Relaxed structures from a DFT study of the reaction SiH2Cl2(g) → SiH2Cl* + Cl* (dissociative adsorption; the two halves go to facing atoms of two dimer rows) at whichever two nearby dimer atoms give the lowest path (bare Si and bare Si) on clean Si(001)-2×1, calculated in a cell of four dimers

They can include metastable forms and reference structures, such as a clean host or a free molecule. Learned potentials proposed many of the starting structures, and made any amorphous part.

A slab (Cl2H18Si57), relaxed in r2SCAN+rVV10 with the first 32 atoms held:
77
Lattice="10.8716 0 0 0 10.8716 0 0 0 27.5" pbc="T T F"
H 1.917 0.801 6
H 7.353 0.801 6
H 0.801 1.917 6
H 6.237 1.917 6
H 4.635 3.519 6
H 10.07 3.519 6
H 3.519 4.635 6
H 8.955 4.635 6
H 1.917 6.237 6
H 7.353 6.237 6
H 0.801 7.353 6
H 6.237 7.353 6
H 4.635 8.955 6
H 10.07 8.955 6
H 3.519 10.07 6
H 8.955 10.07 6
Si 2.718 0 6.968
Si 8.154 0 6.968
Si 0 2.718 6.968
Si 5.436 2.718 6.968
Si 2.718 5.436 6.968
Si 8.154 5.436 6.968
Si 0 8.154 6.968
Si 5.436 8.154 6.968
Si 4.077 1.359 8.327
Si 9.513 1.359 8.327
Si 1.359 4.077 8.327
Si 6.795 4.077 8.327
Si 4.077 6.795 8.327
Si 9.513 6.795 8.327
Si 1.359 9.513 8.327
Si 6.795 9.513 8.327
Si 5.446 0.01 9.685
Si 8.109 2.673 9.682
Si 2.762 2.763 9.684
Si 0.014 5.447 9.682
Si 5.425 5.424 9.684
Si 2.672 8.108 9.681
Si 8.199 8.2 9.682
Si 10.86 10.862 9.684
Si 1.379 1.38 10.943
Si 9.496 4.053 10.936
Si 6.819 6.815 10.939
Si 4.055 9.487 10.941
Si 6.772 1.339 11.139
Si 4.098 4.099 11.141
Si 1.339 6.773 11.14
Si 9.533 9.536 11.141
Si 10.869 2.717 12.271
Si 8.162 5.434 12.258
Si 5.437 8.148 12.268
Si 2.718 10.87 12.264
Si 8.148 0.001 12.548
Si 5.436 2.72 12.548
Si 0.001 8.156 12.545
Si 2.721 5.438 12.55
Si 3.925 1.356 13.792
Si 9.501 1.511 13.804
Si 1.362 3.929 13.801
Si 6.95 4.086 13.787
Si 9.357 6.805 13.796
Si 4.074 6.95 13.81
Si 6.789 9.36 13.796
Si 1.515 9.506 13.8
Si 0.688 0.689 14.52
Si 10.177 4.751 14.523
Si 6.137 6.14 14.534
Si 4.736 10.177 14.545
Si 2.259 2.253 15.241
Si 8.602 3.183 15.249
Si 7.708 7.716 15.265
Si 3.16 8.599 15.278
Cl 6.288 0.67 17.041
Cl 5.181 3.868 17.135
Si 6.065 2.357 18.194
H 7.401 2.793 18.624
H 5.168 2.008 19.308

A slab (Cl2H18Si57), relaxed in r2SCAN+rVV10 with the first 32 atoms held:
77
Lattice="10.8716 0 0 0 10.8716 0 0 0 27.5" pbc="T T F"
H 1.917 0.801 6
H 7.353 0.801 6
H 0.801 1.917 6
H 6.237 1.917 6
H 4.635 3.519 6
H 10.07 3.519 6
H 3.519 4.635 6
H 8.955 4.635 6
H 1.917 6.237 6
H 7.353 6.237 6
H 0.801 7.353 6
H 6.237 7.353 6
H 4.635 8.955 6
H 10.07 8.955 6
H 3.519 10.07 6
H 8.955 10.07 6
Si 2.718 0 6.968
Si 8.154 0 6.968
Si 0 2.718 6.968
Si 5.436 2.718 6.968
Si 2.718 5.436 6.968
Si 8.154 5.436 6.968
Si 0 8.154 6.968
Si 5.436 8.154 6.968
Si 4.077 1.359 8.327
Si 9.513 1.359 8.327
Si 1.359 4.077 8.327
Si 6.795 4.077 8.327
Si 4.077 6.795 8.327
Si 9.513 6.795 8.327
Si 1.359 9.513 8.327
Si 6.795 9.513 8.327
Si 5.447 0.012 9.684
Si 8.11 2.675 9.683
Si 2.761 2.761 9.682
Si 0.013 5.448 9.683
Si 5.424 5.424 9.684
Si 2.675 8.11 9.684
Si 8.2 8.199 9.68
Si 10.86 10.86 9.684
Si 1.381 1.378 10.941
Si 9.495 4.057 10.941
Si 6.82 6.816 10.936
Si 4.058 9.491 10.945
Si 6.774 1.339 11.139
Si 4.095 4.095 11.138
Si 1.338 6.776 11.14
Si 9.533 9.532 11.139
Si 2.717 -0.001 12.271
Si -0.001 2.714 12.267
Si 8.156 5.435 12.261
Si 5.437 8.149 12.261
Si 5.434 2.717 12.546
Si 2.716 5.434 12.546
Si 10.867 8.151 12.55
Si 8.15 10.868 12.544
Si 3.923 1.364 13.804
Si 9.508 1.506 13.799
Si 1.351 3.929 13.798
Si 6.95 4.089 13.772
Si 9.35 6.802 13.805
Si 4.09 6.945 13.777
Si 6.79 9.359 13.796
Si 1.508 9.507 13.804
Si 0.696 0.696 14.538
Si 10.158 4.74 14.522
Si 4.732 10.17 14.523
Si 6.079 6.075 14.669
Si 8.587 3.165 15.24
Si 3.173 8.589 15.24
Si 2.264 2.275 15.255
Si 7.706 7.723 15.275
Cl 5.311 5.282 16.95
H 8.145 5.549 17.537
Si 6.89 5.935 18.194
H 6.669 7.361 18.459
Cl 6.654 4.873 19.916

A slab (Cl2H18Si57), relaxed in r2SCAN+rVV10 with the first 32 atoms held:
77
Lattice="10.8716 0 0 0 10.8716 0 0 0 27.5" pbc="T T F"
H 1.917 0.801 6
H 7.353 0.801 6
H 0.801 1.917 6
H 6.237 1.917 6
H 4.635 3.519 6
H 10.07 3.519 6
H 3.519 4.635 6
H 8.955 4.635 6
H 1.917 6.237 6
H 7.353 6.237 6
H 0.801 7.353 6
H 6.237 7.353 6
H 4.635 8.955 6
H 10.07 8.955 6
H 3.519 10.07 6
H 8.955 10.07 6
Si 2.718 0 6.968
Si 8.154 0 6.968
Si 0 2.718 6.968
Si 5.436 2.718 6.968
Si 2.718 5.436 6.968
Si 8.154 5.436 6.968
Si 0 8.154 6.968
Si 5.436 8.154 6.968
Si 4.077 1.359 8.327
Si 9.513 1.359 8.327
Si 1.359 4.077 8.327
Si 6.795 4.077 8.327
Si 4.077 6.795 8.327
Si 9.513 6.795 8.327
Si 1.359 9.513 8.327
Si 6.795 9.513 8.327
Si 5.447 0.012 9.684
Si 8.109 2.673 9.683
Si 2.761 2.762 9.682
Si 0.013 5.447 9.683
Si 5.424 5.424 9.684
Si 2.675 8.11 9.683
Si 8.199 8.2 9.68
Si 10.86 10.86 9.685
Si 1.38 1.381 10.942
Si 9.493 4.056 10.939
Si 6.817 6.819 10.936
Si 4.058 9.492 10.942
Si 6.774 1.338 11.141
Si 4.095 4.095 11.138
Si 1.339 6.775 11.14
Si 9.532 9.534 11.14
Si 2.716 -0.001 12.267
Si 10.869 2.716 12.269
Si 8.154 5.435 12.256
Si 5.437 8.153 12.263
Si 5.434 2.717 12.547
Si 2.718 5.435 12.547
Si 10.867 8.151 12.545
Si 8.15 10.867 12.55
Si 3.929 1.354 13.801
Si 9.505 1.509 13.805
Si 1.358 3.928 13.801
Si 6.946 4.093 13.774
Si 9.353 6.795 13.794
Si 4.088 6.947 13.781
Si 6.798 9.352 13.804
Si 1.506 9.509 13.798
Si 0.694 0.696 14.535
Si 10.166 4.739 14.523
Si 4.738 10.161 14.53
Si 6.098 6.1 14.635
Si 2.269 2.266 15.25
Si 8.586 3.175 15.244
Si 3.164 8.589 15.245
Si 7.722 7.715 15.277
Cl 5.208 5.17 16.968
H 7.735 6.047 18.063
Si 6.322 6.128 18.452
Cl 5.701 8.048 18.619
H 5.984 5.395 19.683

A slab (Cl2H20Si57), relaxed in r2SCAN+rVV10 with the first 32 atoms held:
79
Lattice="10.8716 0 0 0 10.8716 0 0 0 27.5" pbc="T T F"
H 1.917 0.801 6
H 7.353 0.801 6
H 0.801 1.917 6
H 6.237 1.917 6
H 4.635 3.519 6
H 10.07 3.519 6
H 3.519 4.635 6
H 8.955 4.635 6
H 1.917 6.237 6
H 7.353 6.237 6
H 0.801 7.353 6
H 6.237 7.353 6
H 4.635 8.955 6
H 10.07 8.955 6
H 3.519 10.07 6
H 8.955 10.07 6
Si 2.718 0 6.968
Si 8.154 0 6.968
Si 0 2.718 6.968
Si 5.436 2.718 6.968
Si 2.718 5.436 6.968
Si 8.154 5.436 6.968
Si 0 8.154 6.968
Si 5.436 8.154 6.968
Si 4.077 1.359 8.327
Si 9.513 1.359 8.327
Si 1.359 4.077 8.327
Si 6.795 4.077 8.327
Si 4.077 6.795 8.327
Si 9.513 6.795 8.327
Si 1.359 9.513 8.327
Si 6.795 9.513 8.327
Si 5.449 0.014 9.687
Si 8.12 2.689 9.687
Si 2.758 2.757 9.678
Si 5.419 5.417 9.682
Si 0.014 5.451 9.685
Si 2.69 8.126 9.689
Si 8.193 8.193 9.678
Si 10.853 10.85 9.68
Si 1.375 1.368 10.926
Si 6.812 6.807 10.932
Si 9.499 4.072 10.963
Si 4.072 9.504 10.973
Si 6.778 1.349 11.128
Si 4.088 4.086 11.139
Si 1.349 6.783 11.125
Si 9.522 9.522 11.139
Si 10.851 2.679 12.249
Si 8.125 5.427 12.275
Si 5.428 8.117 12.271
Si 2.688 10.863 12.273
Si 8.155 0.018 12.533
Si 5.446 2.724 12.546
Si 2.721 5.446 12.535
Si 0.018 8.156 12.536
Si 1.301 3.96 13.736
Si 3.966 1.318 13.784
Si 9.549 1.482 13.788
Si 6.92 4.114 13.804
Si 9.419 6.75 13.773
Si 4.116 6.907 13.801
Si 6.753 9.411 13.763
Si 1.475 9.556 13.795
Si 4.671 10.106 14.546
Si 10.116 4.667 14.56
Si 0.443 0.453 14.959
Si 2.133 2.161 15.007
Si 5.913 5.908 14.955
Si 7.612 7.61 15.007
Si 8.549 3.104 15.219
Si 3.112 8.547 15.2
H 0.087 0.103 16.366
H 7.98 7.986 16.401
Cl 5.423 5.425 16.918
Si 2.487 2.873 17.218
Cl 1.685 4.775 17.4
H 3.916 2.934 17.598
H 1.756 2 18.164

A slab (Cl2H18Si57), relaxed in r2SCAN+rVV10 with the first 32 atoms held:
77
Lattice="10.8716 0 0 0 10.8716 0 0 0 27.5" pbc="T T F"
H 1.917 0.801 6
H 7.353 0.801 6
H 0.801 1.917 6
H 6.237 1.917 6
H 4.635 3.519 6
H 10.07 3.519 6
H 3.519 4.635 6
H 8.955 4.635 6
H 1.917 6.237 6
H 7.353 6.237 6
H 0.801 7.353 6
H 6.237 7.353 6
H 4.635 8.955 6
H 10.07 8.955 6
H 3.519 10.07 6
H 8.955 10.07 6
Si 2.718 0 6.968
Si 8.154 0 6.968
Si 0 2.718 6.968
Si 5.436 2.718 6.968
Si 2.718 5.436 6.968
Si 8.154 5.436 6.968
Si 0 8.154 6.968
Si 5.436 8.154 6.968
Si 4.077 1.359 8.327
Si 9.513 1.359 8.327
Si 1.359 4.077 8.327
Si 6.795 4.077 8.327
Si 4.077 6.795 8.327
Si 9.513 6.795 8.327
Si 1.359 9.513 8.327
Si 6.795 9.513 8.327
Si 5.449 0.013 9.685
Si 8.121 2.69 9.685
Si 2.755 2.754 9.681
Si 5.421 5.419 9.685
Si 0.013 5.451 9.683
Si 2.692 8.128 9.687
Si 8.192 8.192 9.679
Si 10.852 10.85 9.679
Si 1.37 1.365 10.932
Si 6.814 6.81 10.94
Si 9.5 4.071 10.963
Si 4.071 9.505 10.975
Si 6.777 1.35 11.122
Si 4.088 4.086 11.138
Si 1.35 6.782 11.118
Si 9.523 9.522 11.137
Si 10.851 2.678 12.254
Si 8.123 5.424 12.28
Si 5.425 8.115 12.28
Si 2.686 10.863 12.278
Si 8.156 0.02 12.526
Si 5.448 2.72 12.542
Si 2.717 5.447 12.53
Si 0.02 8.156 12.528
Si 1.301 3.965 13.733
Si 3.969 1.319 13.78
Si 9.531 1.487 13.788
Si 6.916 4.106 13.802
Si 9.432 6.754 13.775
Si 4.109 6.901 13.801
Si 6.76 9.424 13.767
Si 1.478 9.538 13.796
Si 4.676 10.106 14.538
Si 10.115 4.669 14.552
Si 0.456 0.466 14.887
Si 5.901 5.893 14.948
Si 7.595 7.591 14.943
Si 2.133 2.161 14.999
Si 8.544 3.11 15.224
Si 3.119 8.544 15.203
Cl 5.419 5.41 16.911
Si 2.478 2.866 17.213
Cl 1.703 4.78 17.39
H 3.905 2.906 17.601
H 1.727 2.006 18.156

A slab (Cl2H18Si57), relaxed in r2SCAN+rVV10 with the first 32 atoms held:
77
Lattice="10.8716 0 0 0 10.8716 0 0 0 27.5" pbc="T T F"
H 1.917 0.801 6
H 7.353 0.801 6
H 0.801 1.917 6
H 6.237 1.917 6
H 4.635 3.519 6
H 10.07 3.519 6
H 3.519 4.635 6
H 8.955 4.635 6
H 1.917 6.237 6
H 7.353 6.237 6
H 0.801 7.353 6
H 6.237 7.353 6
H 4.635 8.955 6
H 10.07 8.955 6
H 3.519 10.07 6
H 8.955 10.07 6
Si 2.718 0 6.968
Si 8.154 0 6.968
Si 0 2.718 6.968
Si 5.436 2.718 6.968
Si 2.718 5.436 6.968
Si 8.154 5.436 6.968
Si 0 8.154 6.968
Si 5.436 8.154 6.968
Si 4.077 1.359 8.327
Si 9.513 1.359 8.327
Si 1.359 4.077 8.327
Si 6.795 4.077 8.327
Si 4.077 6.795 8.327
Si 9.513 6.795 8.327
Si 1.359 9.513 8.327
Si 6.795 9.513 8.327
Si 5.448 0.012 9.685
Si 8.116 2.683 9.685
Si 2.759 2.761 9.682
Si 0.015 5.448 9.684
Si 5.414 5.414 9.678
Si 2.683 8.114 9.685
Si 8.195 8.196 9.677
Si 10.863 10.864 9.687
Si 1.38 1.385 10.949
Si 6.806 6.808 10.92
Si 9.5 4.063 10.954
Si 4.065 9.495 10.956
Si 6.773 1.348 11.134
Si 4.088 4.091 11.144
Si 1.35 6.771 11.135
Si 9.53 9.53 11.132
Si 8.12 5.422 12.246
Si 2.716 0.001 12.278
Si 0.001 2.719 12.288
Si 5.421 8.114 12.258
Si 8.159 0.01 12.531
Si 0.011 8.158 12.529
Si 5.435 2.717 12.551
Si 2.715 5.434 12.56
Si 9.414 6.734 13.744
Si 6.741 9.409 13.747
Si 3.918 1.371 13.813
Si 9.505 1.504 13.812
Si 1.371 3.92 13.83
Si 6.916 4.122 13.776
Si 4.116 6.914 13.794
Si 1.502 9.511 13.803
Si 0.691 0.693 14.542
Si 10.164 4.675 14.541
Si 4.676 10.165 14.523
Si 5.882 5.878 14.97
Si 7.585 7.578 14.978
Si 8.549 3.158 15.227
Si 3.157 8.568 15.219
Si 2.264 2.257 15.272
Cl 8.156 8.142 16.896
Si 5.25 5.149 17.112
H 5.512 3.694 17.237
Cl 3.207 5.41 17.328
H 5.918 5.879 18.213

A slab (Cl2H18Si57), relaxed in r2SCAN+rVV10 with the first 32 atoms held:
77
Lattice="10.8716 0 0 0 10.8716 0 0 0 27.5" pbc="T T F"
H 1.917 0.801 6
H 7.353 0.801 6
H 0.801 1.917 6
H 6.237 1.917 6
H 4.635 3.519 6
H 10.07 3.519 6
H 3.519 4.635 6
H 8.955 4.635 6
H 1.917 6.237 6
H 7.353 6.237 6
H 0.801 7.353 6
H 6.237 7.353 6
H 4.635 8.955 6
H 10.07 8.955 6
H 3.519 10.07 6
H 8.955 10.07 6
Si 2.718 0 6.968
Si 8.154 0 6.968
Si 0 2.718 6.968
Si 5.436 2.718 6.968
Si 2.718 5.436 6.968
Si 8.154 5.436 6.968
Si 0 8.154 6.968
Si 5.436 8.154 6.968
Si 4.077 1.359 8.327
Si 9.513 1.359 8.327
Si 1.359 4.077 8.327
Si 6.795 4.077 8.327
Si 4.077 6.795 8.327
Si 9.513 6.795 8.327
Si 1.359 9.513 8.327
Si 6.795 9.513 8.327
Si 5.448 0.012 9.685
Si 8.114 2.682 9.684
Si 2.761 2.761 9.682
Si 0.012 5.448 9.685
Si 5.416 5.416 9.681
Si 2.682 8.113 9.684
Si 8.195 8.195 9.678
Si 10.863 10.863 9.685
Si 1.382 1.383 10.945
Si 6.809 6.809 10.927
Si 9.494 4.064 10.952
Si 4.063 9.494 10.952
Si 6.772 1.348 11.133
Si 4.091 4.09 11.147
Si 1.349 6.771 11.133
Si 9.53 9.53 11.132
Si 2.717 0 12.276
Si -0.001 2.718 12.276
Si 8.121 5.421 12.258
Si 5.42 8.121 12.258
Si 8.161 0.015 12.53
Si 0.015 8.161 12.529
Si 5.434 2.713 12.556
Si 2.713 5.433 12.557
Si 9.42 6.743 13.747
Si 6.743 9.418 13.746
Si 3.914 1.365 13.817
Si 9.515 1.506 13.803
Si 1.366 3.913 13.817
Si 6.921 4.107 13.792
Si 4.107 6.921 13.792
Si 1.506 9.513 13.804
Si 0.695 0.694 14.549
Si 10.162 4.677 14.539
Si 4.678 10.16 14.539
Si 5.9 5.899 14.938
Si 7.601 7.6 14.974
Si 8.562 3.147 15.236
Si 3.147 8.56 15.238
Si 2.27 2.269 15.286
Cl 5.418 5.417 16.907
Cl 9.603 9.8 16.918
Si 8.223 8.257 17.122
H 8.888 7.17 17.877
H 7.078 8.797 17.891

A slab (Cl2H18Si57), relaxed in r2SCAN+rVV10 with the first 32 atoms held:
77
Lattice="10.8716 0 0 0 10.8716 0 0 0 27.5" pbc="T T F"
H 1.917 0.801 6
H 7.353 0.801 6
H 0.801 1.917 6
H 6.237 1.917 6
H 4.635 3.519 6
H 10.07 3.519 6
H 3.519 4.635 6
H 8.955 4.635 6
H 1.917 6.237 6
H 7.353 6.237 6
H 0.801 7.353 6
H 6.237 7.353 6
H 4.635 8.955 6
H 10.07 8.955 6
H 3.519 10.07 6
H 8.955 10.07 6
Si 2.718 0 6.968
Si 8.154 0 6.968
Si 0 2.718 6.968
Si 5.436 2.718 6.968
Si 2.718 5.436 6.968
Si 8.154 5.436 6.968
Si 0 8.154 6.968
Si 5.436 8.154 6.968
Si 4.077 1.359 8.327
Si 9.513 1.359 8.327
Si 1.359 4.077 8.327
Si 6.795 4.077 8.327
Si 4.077 6.795 8.327
Si 9.513 6.795 8.327
Si 1.359 9.513 8.327
Si 6.795 9.513 8.327
Si 5.448 0.015 9.684
Si 8.115 2.685 9.682
Si 2.76 2.76 9.685
Si 0.015 5.448 9.684
Si 5.413 5.413 9.681
Si 2.685 8.115 9.682
Si 8.193 8.193 9.679
Si 10.864 10.864 9.687
Si 6.806 6.806 10.925
Si 1.382 1.382 10.954
Si 9.495 4.065 10.952
Si 4.065 9.495 10.952
Si 6.768 1.357 11.13
Si 1.357 6.768 11.13
Si 9.53 9.53 11.13
Si 4.089 4.089 11.15
Si 10.867 2.718 12.283
Si 8.114 5.415 12.255
Si 5.415 8.114 12.256
Si 2.718 10.867 12.283
Si 8.154 0.02 12.517
Si 0.02 8.154 12.517
Si 5.435 2.72 12.565
Si 2.72 5.435 12.565
Si 9.428 6.735 13.731
Si 6.734 9.428 13.731
Si 3.92 1.363 13.823
Si 9.495 1.506 13.803
Si 1.363 3.92 13.823
Si 6.917 4.12 13.804
Si 4.12 6.917 13.805
Si 1.506 9.496 13.802
Si 0.675 0.675 14.516
Si 10.158 4.672 14.542
Si 4.673 10.158 14.542
Si 7.604 7.604 14.936
Si 5.911 5.911 14.974
Si 2.234 2.234 15.248
Si 8.554 3.147 15.243
Si 3.147 8.555 15.243
Cl 8.158 8.158 16.87
Si 5.593 5.586 17.268
Cl 4.153 4.133 17.559
H 6.843 5.123 17.911
H 5.119 6.831 17.915

A slab (Cl2H18Si57), relaxed in r2SCAN+rVV10 with the first 32 atoms held:
77
Lattice="10.8716 0 0 0 10.8716 0 0 0 27.5" pbc="T T F"
H 1.917 0.801 6
H 7.353 0.801 6
H 0.801 1.917 6
H 6.237 1.917 6
H 4.635 3.519 6
H 10.07 3.519 6
H 3.519 4.635 6
H 8.955 4.635 6
H 1.917 6.237 6
H 7.353 6.237 6
H 0.801 7.353 6
H 6.237 7.353 6
H 4.635 8.955 6
H 10.07 8.955 6
H 3.519 10.07 6
H 8.955 10.07 6
Si 2.718 0 6.968
Si 8.154 0 6.968
Si 0 2.718 6.968
Si 5.436 2.718 6.968
Si 2.718 5.436 6.968
Si 8.154 5.436 6.968
Si 0 8.154 6.968
Si 5.436 8.154 6.968
Si 4.077 1.359 8.327
Si 9.513 1.359 8.327
Si 1.359 4.077 8.327
Si 6.795 4.077 8.327
Si 4.077 6.795 8.327
Si 9.513 6.795 8.327
Si 1.359 9.513 8.327
Si 6.795 9.513 8.327
Si 5.448 0.01 9.687
Si 8.116 2.682 9.686
Si 2.759 2.762 9.681
Si 0.017 5.45 9.684
Si 5.414 5.414 9.678
Si 2.685 8.116 9.688
Si 8.194 8.196 9.676
Si 10.862 10.863 9.685
Si 1.378 1.385 10.946
Si 6.805 6.81 10.92
Si 9.502 4.063 10.951
Si 4.065 9.495 10.964
Si 6.773 1.346 11.134
Si 4.088 4.09 11.143
Si 1.351 6.773 11.136
Si 9.529 9.53 11.131
Si 8.126 5.427 12.24
Si 2.715 0.009 12.277
Si 0 2.717 12.286
Si 5.42 8.111 12.268
Si 8.159 0.008 12.533
Si 5.433 2.715 12.548
Si 0.01 8.16 12.528
Si 2.714 5.432 12.56
Si 9.416 6.735 13.744
Si 3.917 1.373 13.815
Si 9.505 1.503 13.814
Si 1.37 3.915 13.826
Si 6.919 4.124 13.759
Si 4.115 6.904 13.804
Si 6.744 9.407 13.756
Si 1.497 9.521 13.8
Si 10.163 4.673 14.537
Si 4.679 10.165 14.525
Si 0.692 0.702 14.553
Si 5.89 5.868 14.969
Si 7.586 7.572 14.983
Si 8.545 3.161 15.22
Si 3.154 8.574 15.209
Si 2.273 2.268 15.284
Cl 8.148 8.122 16.907
H 5.152 3.55 16.953
Si 5.389 5.009 17.093
Cl 3.647 5.839 17.823
H 6.47 5.252 18.075
